Relaxed structures: KAgBr2

Films of KAgBr2 with (10-10) faces were cut to different thicknesses. Each has the bulk's composition, and bare surfaces. Indices refer to the conventional cell of the ordered crystal (P-3m1). The in-plane lattice was held at the bulk's, and all atoms relaxed.

KAgBr2 (P-3m1), relaxed in PW91 (SIESTA):
{"group": "P-3m1", "cell": {"a": 4.365, "c": 7.401}, "sites": [["Ag", "1b", 0, 0, 0.5], ["Br", "2d", "1/3", "2/3", 0.7129], ["K", "1a", 0, 0, 0]]}

The (10-10) surface of KAgBr2 (P-3m1), 3.7 Å film, relaxed in r2SCAN (VASP):
4
Lattice="4.2921 0 0 0 7.3539 0 0 0 15.4454" pbc="T T F"
Br 0 5.22 6.782
K 2.146 0 7.723
Ag 2.146 3.677 7.723
Br 0 2.134 8.664

The (10-10) surface of KAgBr2 (P-3m1), 3.7 Å film, relaxed in PBEsol (GPAW):
4
Lattice="4.2348 0 0 0 7.2217 0 0 0 15.4454" pbc="T T F"
Br 0 5.102 6.768
K 2.117 0 7.723
Ag 2.117 3.611 7.723
Br 0 2.119 8.677

The (10-10) surface of KAgBr2 (P-3m1), 3.7 Å film, relaxed in PW91 (SIESTA):
4
Lattice="4.365 0 0 0 7.4014 0 0 0 15.4454" pbc="T T F"
Br 0 5.262 6.764
K 2.182 0 7.723
Ag 2.182 3.701 7.723
Br 0 2.139 8.681

The (10-10) surface of KAgBr2 (P-3m1), 7.3 Å film, relaxed in r2SCAN (VASP):
8
Lattice="4.2921 0 0 0 7.3539 0 0 0 19.1135" pbc="T T F"
Br 0 4.903 6.698
K 2.146 7.171 7.43
Ag 2.146 3.723 8.081
Br 0 1.845 8.787
Br 2.146 5.509 10.326
Ag 0 3.631 11.032
K 0 0.183 11.683
Br 2.146 2.451 12.415

The (10-10) surface of KAgBr2 (P-3m1), 7.3 Å film, relaxed in PBEsol (GPAW):
8
Lattice="4.2348 0 0 0 7.2217 0 0 0 19.1135" pbc="T T F"
Br 0 4.812 6.688
K 2.117 7.061 7.464
Ag 2.117 3.672 8.04
Br 0 1.866 8.805
Br 2.117 5.355 10.308
Ag 0 3.55 11.073
K 0 0.16 11.65
Br 2.117 2.409 12.425

The (10-10) surface of KAgBr2 (P-3m1), 7.3 Å film, relaxed in PW91 (SIESTA):
8
Lattice="4.365 0 0 0 7.4014 0 0 0 19.1135" pbc="T T F"
Br 0 4.971 6.619
K 2.182 7.229 7.434
Ag 2.182 3.77 8
Br 0 1.893 8.762
Br 2.182 5.508 10.351
Ag 0 3.631 11.114
K 0 0.173 11.679
Br 2.182 2.43 12.494

The (10-10) surface of KAgBr2 (P-3m1), 11.0 Å film, relaxed in r2SCAN (VASP):
12
Lattice="4.2921 0 0 0 7.3539 0 0 0 22.7815" pbc="T T F"
Br 0 4.88 6.569
K 2.146 7.129 7.382
Ag 2.146 3.649 7.894
Br 0 1.848 8.75
Br 2.146 5.213 10.264
K 0 0 11.391
Ag 0 3.677 11.391
Br 2.146 2.141 12.518
Br 0 5.506 14.031
Ag 2.146 3.705 14.887
K 2.146 0.225 15.4
Br 0 2.474 16.212

The (10-10) surface of KAgBr2 (P-3m1), 11.0 Å film, relaxed in PBEsol (GPAW):
12
Lattice="4.2348 0 0 0 7.2217 0 0 0 22.7815" pbc="T T F"
Br 0 4.782 6.597
K 2.117 7.024 7.422
Ag 2.117 3.605 7.913
Br 0 1.863 8.789
Br 2.117 5.091 10.269
K 0 0 11.391
Ag 0 3.611 11.391
Br 2.117 2.13 12.512
Br 0 5.358 13.992
Ag 2.117 3.617 14.868
K 2.117 0.197 15.36
Br 0 2.439 16.185

The (10-10) surface of KAgBr2 (P-3m1), 11.0 Å film, relaxed in PW91 (SIESTA):
12
Lattice="4.365 0 0 0 7.4014 0 0 0 22.7815" pbc="T T F"
Br 0 4.916 6.486
K 2.182 7.172 7.323
Ag 2.182 3.675 7.833
Br 0 1.854 8.698
Br 2.182 5.241 10.25
K 0 0 11.391
Ag 0 3.701 11.391
Br 2.182 2.16 12.531
Br 0 5.548 14.083
Ag 2.182 3.726 14.948
K 2.182 0.229 15.459
Br 0 2.485 16.296

The (10-10) surface of KAgBr2 (P-3m1), 14.7 Å film, relaxed in r2SCAN (VASP):
16
Lattice="4.2921 0 0 0 7.3539 0 0 0 26.4496" pbc="T T F"
Br 0 4.838 6.52
K 2.146 7.086 7.341
Ag 2.146 3.61 7.848
Br 0 1.811 8.715
Br 2.146 5.158 10.217
K 0 7.306 11.326
Ag 0 3.628 11.391
Br 2.146 2.08 12.545
Br 0 5.274 13.905
K 2.146 0.047 15.123
Ag 2.146 3.726 15.059
Br 0 2.196 16.233
Br 2.146 5.543 17.734
Ag 0 3.744 18.601
K 0 0.268 19.109
Br 2.146 2.516 19.929

The (10-10) surface of KAgBr2 (P-3m1), 14.7 Å film, relaxed in PBEsol (GPAW):
16
Lattice="4.2348 0 0 0 7.2217 0 0 0 26.4496" pbc="T T F"
Br 0 4.738 6.566
K 2.117 6.98 7.393
Ag 2.117 3.562 7.885
Br 0 1.822 8.765
Br 2.117 5.03 10.244
K 0 7.178 11.338
Ag 0 3.569 11.419
Br 2.117 2.07 12.559
Br 0 5.152 13.891
Ag 2.117 3.653 15.03
K 2.117 0.043 15.111
Br 0 2.191 16.205
Br 2.117 5.399 17.684
Ag 0 3.66 18.565
K 0 0.242 19.057
Br 2.117 2.484 19.883

The (10-10) surface of KAgBr2 (P-3m1), 14.7 Å film, relaxed in PW91 (SIESTA):
16
Lattice="4.365 0 0 0 7.4014 0 0 0 26.4496" pbc="T T F"
Br 0 4.875 6.4
K 2.182 7.13 7.231
Ag 2.182 3.637 7.753
Br 0 1.81 8.613
Br 2.182 5.175 10.175
K 0 7.359 11.274
Ag 0 3.662 11.383
Br 2.182 2.086 12.536
Br 0 5.315 13.913
Ag 2.182 3.74 15.066
K 2.182 0.043 15.176
Br 0 2.227 16.274
Br 2.182 5.592 17.837
Ag 0 3.764 18.697
K 0 0.271 19.218
Br 2.182 2.527 20.05
